Relaxed structures from a DFT study of interstitial H in Al2O3 (C2/m)

They can include metastable forms and reference structures, such as a clean host or a free molecule. Learned potentials proposed many of the starting structures, and made any amorphous part.

A periodic cell (Al76HO114, charge -1), relaxed in r2SCAN:
191
Lattice="1.3651 11.64 -5.4524 -10.4439 5.82 -5.4524 3.1743 7.275 10.9047" pbc="T T T"
Al -8.414 14.551 -9.294
Al -8.404 17.46 -9.296
O -8.016 11.644 -7.593
O -8.023 14.551 -7.586
O -8.02 17.465 -7.584
Al -5.196 13.124 -7.068
Al -5.197 16.072 -7.065
O -4.264 11.659 -6.789
O -4.27 14.588 -6.779
Al -8.323 10.188 -6.452
Al -8.33 13.093 -6.451
Al -2.429 14.565 -6.446
Al -8.331 16.009 -6.445
O -6.496 10.188 -5.858
O -0.594 11.641 -5.825
O -6.492 13.103 -5.827
O -6.499 16.003 -5.819
O -6.531 18.864 -5.748
O -8.492 8.73 -5.079
O -2.579 10.188 -5.088
O -8.485 11.65 -5.103
O -2.576 13.107 -5.089
O -8.49 14.548 -5.088
O -2.586 16.007 -5.084
Al -6.632 5.806 -4.476
Al -6.65 8.731 -4.454
Al -0.749 10.187 -4.456
Al -6.629 11.657 -4.479
Al -0.746 13.096 -4.46
Al -6.651 14.555 -4.458
Al -6.66 17.468 -4.453
Al -6.675 20.366 -4.444
O -4.784 11.651 -4.153
O 1.09 13.081 -4.155
O -4.795 8.73 -4.136
O 1.095 10.187 -4.131
O -4.808 14.55 -4.129
O -4.814 17.456 -4.116
Al -3.874 7.27 -3.829
Al -3.871 10.189 -3.83
Al -3.864 13.1 -3.837
Al -3.877 16.006 -3.838
O -6.905 7.221 -3.395
O -6.906 10.241 -3.396
O -6.963 4.362 -3.325
O -1.054 8.73 -3.321
O -1.063 11.643 -3.327
O -6.961 13.1 -3.329
O -1.046 14.552 -3.319
O -6.969 16.002 -3.319
O -6.991 18.911 -3.292
O -6.992 21.821 -3.293
O -3.483 4.377 -2.126
O -3.395 7.262 -2.142
O -3.394 10.197 -2.141
O -3.483 13.08 -2.127
O -3.479 15.994 -2.13
O -3.48 18.911 -2.14
H -7.56 8.73 -1.914
Al -0.673 5.815 -1.608
Al -6.632 7.438 -1.637
Al -0.654 8.725 -1.615
Al -6.632 10.022 -1.638
Al -0.692 11.627 -1.611
Al -6.563 13.028 -1.617
Al -0.642 14.548 -1.608
Al -6.564 15.976 -1.614
Al -0.674 17.471 -1.604
Al -6.565 18.903 -1.601
Al -6.568 21.818 -1.601
O 0.276 4.363 -1.332
O -5.656 5.907 -1.333
O 0.273 7.268 -1.326
O -5.448 8.73 -1.27
O 0.269 10.183 -1.326
O -5.658 11.553 -1.336
O 0.24 13.067 -1.291
O -5.637 14.512 -1.326
O 0.243 16.027 -1.282
O -5.633 17.441 -1.319
O -5.63 20.362 -1.313
Al -3.816 5.848 -0.998
Al -3.709 8.729 -1.003
Al -3.821 11.611 -0.997
Al 2.09 13.088 -0.975
Al -3.794 14.534 -0.997
Al -3.794 17.455 -1.003
Al -3.789 20.368 -1.006
O -1.956 2.913 -0.371
O -1.954 5.812 -0.357
O -1.93 8.727 -0.352
O -7.864 13.096 -0.368
O -1.959 14.548 -0.37
O -1.971 17.468 -0.365
O -7.896 10.234 -0.296
O -1.964 11.641 -0.35
O -3.914 7.258 0.387
O -3.919 10.197 0.388
O 1.934 11.619 0.373
O -3.957 13.091 0.364
O 1.936 14.548 0.389
O -3.953 16.001 0.363
O -3.953 18.917 0.362
O -3.947 21.825 0.363
Al -2.115 4.373 0.992
Al -2.108 7.266 1.01
Al -2.116 10.194 1.012
Al -8.027 11.626 0.999
Al -2.12 13.091 0.989
Al -2.121 16.003 0.989
Al -2.124 18.918 0.996
O -0.275 4.379 1.301
O -0.267 7.272 1.33
O -6.191 8.727 1.332
O -0.278 10.183 1.335
O -6.182 11.64 1.335
O -0.283 13.098 1.343
O -6.18 14.549 1.322
O -0.286 16.007 1.341
O -6.177 17.459 1.319
O -0.285 18.92 1.327
O -6.179 20.372 1.322
Al 0.634 2.91 1.606
Al 0.679 5.818 1.61
Al -5.241 7.276 1.594
Al 0.666 8.73 1.614
Al -5.244 10.181 1.595
Al 0.654 11.641 1.62
Al -5.246 13.092 1.61
Al 0.652 14.552 1.63
Al -5.243 16.002 1.611
Al 0.651 17.464 1.618
Al -5.245 18.916 1.609
O -2.426 5.816 2.142
O -2.422 8.73 2.141
O -2.426 11.648 2.144
O -2.436 14.551 2.124
O -2.435 17.462 2.125
O -2.434 20.375 2.131
O 0.841 2.908 3.333
O 1.057 5.812 3.323
O 1.061 8.729 3.322
O -4.845 10.181 3.312
O 1.061 11.64 3.327
O -4.843 13.091 3.314
O 1.062 14.554 3.332
O -4.852 16.004 3.316
O 1.06 17.467 3.323
O 1.06 20.38 3.321
Al -2.026 8.737 3.846
Al -2.02 11.648 3.845
Al -2.023 14.559 3.828
Al -2.022 17.471 3.829
O -1.094 7.282 4.134
O -1.088 10.19 4.136
O -6.997 11.636 4.132
O -1.085 13.104 4.127
O -6.994 14.547 4.121
O -1.086 16.014 4.12
Al -5.156 11.639 4.449
Al 0.729 4.367 4.478
Al 0.751 7.27 4.459
Al 0.754 10.183 4.458
Al 0.752 13.098 4.463
Al -5.148 14.547 4.455
Al 0.75 16.011 4.464
Al 0.749 18.922 4.457
O -3.322 14.552 5.048
O -3.325 8.731 5.086
O 2.586 10.179 5.085
O -3.318 11.635 5.081
O 2.584 13.092 5.093
O 2.583 16.006 5.093
O 0.568 5.84 5.826
O 0.591 8.731 5.82
O 0.6 11.632 5.82
O -5.311 13.085 5.804
O 0.596 14.549 5.823
Al 2.426 8.72 6.442
Al 2.428 11.635 6.449
Al -3.481 10.187 6.453
Al 2.422 14.548 6.454
O -1.636 10.183 6.775
O -1.612 13.081 6.754
Al -0.701 8.728 7.065
Al -0.69 11.633 7.069
O 2.107 7.273 7.584
O 2.109 10.181 7.582
O 2.118 13.087 7.584
Al 2.512 7.271 9.29
Al 2.515 10.183 9.289
